Relaxed structures: R-3m KErS2(10-14) on Pm-3m SrTiO3(110)

2 cells of KErS2(10-14) on 3 of SrTiO3(110), with [1-210] along [001]; the film is strained by −1.9% and −3.7% in the plane and +1.4% along its normal. The learned potential PET-MAD placed the film on the substrate, for up to three pairs of terminations. DFT then relaxed up to 6 Å on each side of the interface, with the rest of the substrate held and the rest of the film rigid, and the same atoms of each slab alone.

The interface (14 Er, 14 K, 63 O, 28 S, 21 Sr and 21 Ti atoms), relaxed in r2SCAN+rVV10:
161
Lattice="3.902 0 0 0 16.5547 0 0 0 53.76" pbc="T T F"
O 1.954 4.438 7.318
O 1.954 9.956 7.318
O 1.954 15.475 7.318
O 0.002 2.602 8.224
O 0.002 8.12 8.224
O 0.002 13.638 8.224
Ti 1.952 3.034 8.347
Ti 1.952 8.552 8.347
Ti 1.952 14.07 8.347
Sr 0.001 0.075 8.4
Sr 0.001 5.593 8.4
Sr 0.001 11.111 8.4
O 1.952 1.203 9.637
O 1.952 6.721 9.637
O 1.952 12.239 9.637
O 1.95 3.964 9.897
O 1.95 9.482 9.897
O 1.95 15.001 9.897
Ti 1.953 0.065 11.124
O 0 5.502 11.132
Ti 1.953 5.583 11.124
O 0 11.02 11.132
Ti 1.953 11.102 11.124
O 0 16.538 11.132
Sr 0.001 2.793 11.17
Sr 0.001 8.312 11.17
Sr 0.001 13.83 11.17
O 1.951 1.38 12.517
O 1.951 4.139 12.517
O 1.951 6.898 12.517
O 1.951 9.657 12.517
O 1.951 12.416 12.517
O 1.951 15.175 12.517
Sr 0 0 13.896
O 0 2.759 13.896
Ti 1.951 2.759 13.896
Sr 0 5.518 13.896
O 0 8.277 13.896
Ti 1.951 8.277 13.896
Sr 0 11.037 13.896
O 0 13.796 13.896
Ti 1.951 13.796 13.896
O 1.951 1.38 15.276
O 1.951 4.139 15.276
O 1.951 6.898 15.276
O 1.951 9.657 15.276
O 1.951 12.416 15.276
O 1.951 15.175 15.276
O 0 0 16.655
Ti 1.951 0 16.655
Sr 0 2.759 16.655
O 0 5.518 16.655
Ti 1.951 5.518 16.655
Sr 0 8.277 16.655
O 0 11.037 16.655
Ti 1.951 11.037 16.655
Sr 0 13.796 16.655
O 1.951 1.38 18.035
O 1.951 4.139 18.035
O 1.951 6.898 18.035
O 1.951 9.657 18.035
O 1.951 12.416 18.035
O 1.951 15.175 18.035
Sr 0 0 19.415
O 0 2.759 19.415
Ti 1.951 2.759 19.415
Sr 0 5.518 19.415
O 0 8.277 19.415
Ti 1.951 8.277 19.415
Sr 0 11.037 19.415
O 0 13.796 19.415
Ti 1.951 13.796 19.415
O 1.954 4.179 20.688
O 1.951 9.707 20.722
O 1.952 15.186 20.745
O 1.951 1.394 20.871
O 1.954 6.953 20.875
O 1.95 12.475 20.916
Sr 3.9 8.319 22.011
Sr 3.899 2.762 22.102
O 0.007 5.503 22.111
Sr 0 13.787 22.143
Ti 1.948 0.014 22.187
Ti 1.926 5.501 22.18
O 3.901 11.034 22.186
O 0.001 16.47 22.174
Ti 1.954 11.094 22.251
O 1.952 3.852 23.239
O 1.95 9.417 23.32
O 1.951 14.885 23.427
O 1.952 1.051 23.735
O 1.954 6.458 23.814
O 1.951 12.067 23.88
O 0.001 8.044 24.638
Ti 1.949 8.214 24.643
O 0.001 2.66 24.679
Ti 1.95 2.898 24.785
Sr 0 0.044 24.973
Ti 1.95 13.942 24.951
O 0.001 13.564 25.088
Sr 3.901 5.479 25.164
Sr 0.001 10.78 25.172
O 1.951 4.243 25.915
O 1.953 9.231 26.113
O 1.952 15.369 26.088
S 0.002 1.548 27.625
Er 1.954 8.583 28.227
Er 1.953 16.345 28.203
S 0.003 6.615 28.25
S 0.003 10.374 28.252
K 1.954 4.024 28.404
K 1.953 12.509 28.555
S 0.002 14.633 28.658
S 1.954 0.163 30.958
S 1.954 8.413 30.993
K 0.003 2.425 31.227
Er 0.003 6.616 31.174
K 0.003 10.726 31.343
Er 0.002 14.895 31.291
S 1.954 4.767 31.448
S 1.954 13.048 31.549
S 0.003 6.733 33.977
S 0.003 15.01 33.977
K 1.954 0.714 34.206
Er 1.953 4.852 34.206
K 1.954 8.991 34.206
Er 1.953 13.13 34.206
S 0.001 2.97 34.439
S 0.001 11.247 34.439
S 1.954 4.959 36.932
S 1.954 13.237 36.932
Er 0.002 3.079 37.161
K 0.003 7.217 37.161
Er 0.002 11.356 37.161
K 0.003 15.495 37.161
S 1.952 1.196 37.394
S 1.952 9.474 37.394
S 0.003 3.186 39.887
S 0.003 11.463 39.887
Er 1.953 1.305 40.116
K 1.954 5.444 40.116
Er 1.953 9.582 40.116
K 1.954 13.721 40.116
S 0.001 7.7 40.349
S 0.001 15.977 40.349
S 1.954 1.356 42.897
S 1.954 9.633 42.897
K 0.004 3.607 43.137
Er 0.002 7.804 43.114
K 0.004 11.884 43.137
Er 0.002 16.082 43.114
S 1.952 5.91 43.218
S 1.952 14.188 43.218
Er 1.954 5.842 45.872
S 0.004 7.742 45.884
Er 1.954 14.119 45.872
S 0.004 16.02 45.884
S 0.003 4.117 46.313
S 0.003 12.394 46.313
K 1.958 1.777 46.353
K 1.958 10.054 46.353

The strained slab of R-3m KErS2(10-14) alone (14 Er, 14 K and 28 S atoms), relaxed in r2SCAN+rVV10:
56
Lattice="3.902 0 0 0 16.5547 0 0 0 32" pbc="T T F"
S 0.003 1.898 6.906
K 1.955 4.273 6.851
S 0.003 10.175 6.906
K 1.954 12.55 6.853
Er 1.954 0.198 7.369
S 0.003 6.604 7.354
Er 1.954 8.475 7.369
S 0.003 14.881 7.354
S 1.954 0.147 9.972
S 1.954 8.424 9.972
K 0.004 2.475 10.068
Er 0.003 6.552 10.093
K 0.003 10.752 10.067
Er 0.003 14.83 10.093
S 1.954 4.748 10.307
S 1.954 13.026 10.307
S 0.004 6.678 12.821
S 0.004 14.956 12.821
K 1.954 0.659 13.05
Er 1.954 4.798 13.051
K 1.954 8.936 13.05
Er 1.954 13.075 13.051
S 0.002 2.916 13.283
S 0.002 11.193 13.283
S 1.955 4.905 15.776
S 1.955 13.182 15.776
Er 0.003 3.024 16.005
K 0.003 7.163 16.005
Er 0.003 11.302 16.005
K 0.003 15.44 16.005
S 1.953 1.142 16.238
S 1.953 9.419 16.238
S 0.004 3.131 18.731
S 0.004 11.409 18.731
Er 1.954 1.25 18.96
K 1.954 5.389 18.96
Er 1.954 9.528 18.96
K 1.954 13.666 18.96
S 0.002 7.646 19.193
S 0.002 15.923 19.193
S 1.955 1.301 21.741
S 1.955 9.579 21.741
K 0.005 3.553 21.981
Er 0.003 7.75 21.958
K 0.005 11.83 21.981
Er 0.003 16.027 21.958
S 1.953 5.856 22.062
S 1.953 14.133 22.062
Er 1.955 5.787 24.716
S 0.004 7.688 24.728
Er 1.955 14.065 24.716
S 0.004 15.965 24.728
K 1.958 1.723 25.198
S 0.004 4.063 25.157
K 1.958 10 25.198
S 0.004 12.34 25.157
